Relaxed surfaces of ZnSnN2 (Pmc21)

Miller indices refer to the conventional cell with roughly a = 3.4 Å, b = 5.8 Å, c = 5.5 Å. A slab's termination, or an adsorbate's site, needn't be the most stable one. Unless it was free, the lattice is the bulk crystal's, which may come from another functional.

A (010) slab (16 N, 8 Sn and 8 Zn atoms), relaxed in r2SCAN with the first 10 atoms held:
32
Lattice="3.3773 0 0 0 5.4779 0 0 0 35.7119" pbc="T T F"
N 1.689 0.659 13.976
N 1.689 3.398 15.908
Sn 1.689 5.473 15.946
N 0 0.689 16.916
Zn 0 2.743 16.878
Zn 0 0.004 18.834
N 0 3.428 18.796
N 1.689 0.659 19.804
Sn 1.689 2.734 19.766
N 1.689 3.398 21.736
N 0 3.45 7.177
Zn 0 5.344 7.488
Sn 1.689 2.756 8.065
N 1.689 0.675 8.156
N 1.689 3.39 10.09
Sn 1.689 5.457 10.161
Zn 0 2.754 11.04
N 0 0.698 11.098
Zn 0 0 13.018
N 0 3.429 12.972
Sn 1.689 2.735 13.938
Sn 1.689 5.474 21.774
N 0 0.69 22.74
Zn 0 2.739 22.693
N 0 3.437 24.614
Zn 0 0.015 24.672
N 1.689 0.651 25.622
Sn 1.689 2.718 25.551
Sn 1.689 0.017 27.647
N 1.689 3.414 27.556
Zn 0 2.605 28.224
N 0 0.711 28.535
